Relaxed surfaces of GaO9Bi2VZr (Cm)

Miller indices refer to the conventional cell with roughly a = 5.3 Å, b = 26.2 Å, c = 5.3 Å, beta = 90.2°. A slab's termination, or an adsorbate's site, needn't be the most stable one. Unless it was free, the lattice is the bulk crystal's, which may come from another functional.

A (010) slab (4 Bi, 2 Ga, 18 O, 2 V and 2 Zr atoms), relaxed in r2SCAN+rVV10 with the first 9 atoms held:
28
Lattice="5.3093 0 0 -0.0074 5.3482 0 0 0 27.8314" pbc="T T F"
O 0.222 1.273 11.744
Zr 2.859 4.032 12.825
V 0.22 1.238 13.326
O 1.46 0.015 13.849
O 4.213 0.1 13.865
O 1.45 2.623 13.965
O 4.244 2.69 13.967
Bi 2.987 1.523 15.395
Bi 0.313 3.853 15.414
Bi 0.247 1.339 7.871
O 1.487 0.008 8.989
O 1.488 2.686 8.993
O 4.316 2.669 9.008
O 4.317 5.338 8.984
V 0.245 4.01 9.561
Zr 2.902 1.341 10.073
O 0.249 3.988 11.138
O 2.903 5.27 11.376
O 2.867 2.605 11.518
O 5.168 1.789 16.306
O 2.467 3.586 16.268
O 4.743 4.644 17.643
Ga 0.193 0.94 17.915
Ga 2.969 4.304 17.882
O 2.097 0.697 18.106
O 2.462 3.511 19.42
O 4.825 1.616 19.455
Bi 2.841 1.601 19.975

A (010) slab (4 Bi, 2 Ga, 18 O, 2 V and 2 Zr atoms), relaxed in r2SCAN+rVV10:
28
Lattice="5.3093 0 0 -0.0074 5.3482 0 0 0 27.5724" pbc="T T F"
O 2.908 3.928 7.156
O 0.236 1.182 7.68
Zr 2.861 3.939 8.887
V 0.214 1.151 9.235
O 4.195 0.014 9.803
O 1.442 5.284 9.81
O 1.458 2.507 9.869
O 4.233 2.546 9.859
Bi 2.989 1.388 11.319
Bi 0.326 3.741 11.341
O 5.142 1.692 12.209
O 2.489 3.475 12.181
O 2.134 0.575 13.786
Ga 0.306 0.89 13.786
Ga 2.949 4.248 13.786
O 4.781 4.562 13.786
O 5.142 1.692 15.364
O 2.489 3.475 15.392
Bi 0.326 3.741 16.232
Bi 2.989 1.388 16.254
O 1.458 2.507 17.704
O 4.233 2.546 17.713
O 4.195 0.014 17.77
O 1.442 5.284 17.762
V 0.214 1.151 18.338
Zr 2.861 3.939 18.686
O 0.236 1.182 19.892
O 2.908 3.928 20.416

A (010) slab (8 Bi, 4 Ga, 36 O, 4 V and 4 Zr atoms), relaxed in r2SCAN+rVV10 with the first 33 atoms held:
56
Lattice="5.3093 0 0 -0.0074 5.3482 0 0 0 40.6439" pbc="T T F"
V 0.22 1.238 13.326
O 1.46 0.015 13.849
O 4.213 0.1 13.865
O 1.45 2.623 13.965
O 4.244 2.69 13.967
Bi 2.987 1.523 15.395
Bi 0.313 3.853 15.414
O 5.144 1.798 16.284
O 2.508 3.569 16.262
O 2.138 0.682 17.863
Ga 0.309 0.995 17.863
Ga 2.957 4.355 17.863
O 4.785 4.671 17.863
O 5.144 1.798 19.442
O 2.508 3.569 19.464
Bi 2.987 1.523 20.331
Bi 0.313 3.853 20.312
O 1.45 2.623 21.761
O 4.244 2.69 21.76
O 1.46 0.015 21.877
O 4.213 0.1 21.862
V 0.22 1.238 22.401
Zr 2.859 4.032 22.901
O 0.222 1.273 23.982
O 2.868 2.55 24.149
O 2.865 5.224 24.389
O 0.218 3.947 24.556
Zr 2.862 1.357 25.638
V 0.216 3.912 26.138
O 1.456 2.689 26.662
O 4.209 2.774 26.677
O 4.248 0.015 26.779
O 1.446 5.297 26.778
Bi 0.831 1.769 7.917
O 1.667 3.662 8.726
O 2.463 1.009 8.772
O 5.162 0.18 9.027
O 4.787 2.658 9.425
V 0.467 4.098 9.845
Zr 3.643 1.117 10.357
O 3.913 4.625 11.142
O 1.257 4.313 11.299
O 0.169 1.391 11.731
O 2.819 2.161 11.738
Zr 2.857 3.921 12.675
Bi 2.968 4.197 28.116
Bi 0.308 1.176 28.32
O 2.46 0.944 29.086
O 5.193 4.47 29.128
O 4.756 1.977 30.476
Ga 2.969 1.649 30.703
Ga 0.198 3.631 30.742
O 2.098 3.381 30.943
O 2.473 0.85 32.242
O 4.826 4.297 32.282
Bi 2.841 4.289 32.803

A (010) slab (8 Bi, 4 Ga, 36 O, 4 V and 4 Zr atoms), relaxed in r2SCAN+rVV10 with the first 32 atoms held:
56
Lattice="5.3093 0 0 -0.0074 5.3482 0 0 0 40.3848" pbc="T T F"
O 2.138 0.682 13.786
Ga 0.309 0.995 13.786
Ga 2.957 4.355 13.786
O 4.785 4.671 13.786
O 5.144 1.798 15.365
O 2.508 3.569 15.387
Bi 0.313 3.853 16.235
Bi 2.987 1.523 16.254
O 1.45 2.623 17.684
O 4.244 2.69 17.683
O 1.46 0.015 17.8
O 4.213 0.1 17.785
V 0.22 1.238 18.324
Zr 2.859 4.032 18.824
O 0.222 1.273 19.905
O 2.868 2.55 20.072
O 2.865 5.224 20.312
O 0.218 3.947 20.479
Zr 2.862 1.357 21.561
V 0.216 3.912 22.061
O 1.456 2.689 22.585
O 4.209 2.774 22.6
O 4.248 0.015 22.702
O 1.446 5.297 22.701
Bi 0.317 1.179 24.149
Bi 2.984 4.197 24.13
O 2.512 0.895 24.998
O 5.141 4.472 25.02
Ga 2.961 1.681 26.599
O 4.788 1.997 26.599
O 2.135 3.356 26.599
Ga 0.305 3.669 26.599
O 2.905 4.028 7.155
O 0.24 1.287 7.679
Zr 2.863 4.044 8.886
V 0.217 1.256 9.233
O 1.452 0.041 9.808
O 4.198 0.12 9.8
O 1.46 2.614 9.868
O 4.236 2.652 9.86
Bi 2.995 1.497 11.321
Bi 0.331 3.849 11.34
O 5.145 1.801 12.211
O 2.494 3.581 12.182
O 2.497 0.907 28.203
O 5.141 4.475 28.174
Bi 0.335 1.175 29.045
Bi 2.991 4.171 29.063
O 1.457 5.288 30.516
O 4.233 5.326 30.524
O 1.448 2.715 30.577
O 4.194 2.794 30.585
V 0.213 3.93 31.151
Zr 2.867 1.37 31.499
O 0.236 3.961 32.706
O 2.909 1.354 33.23
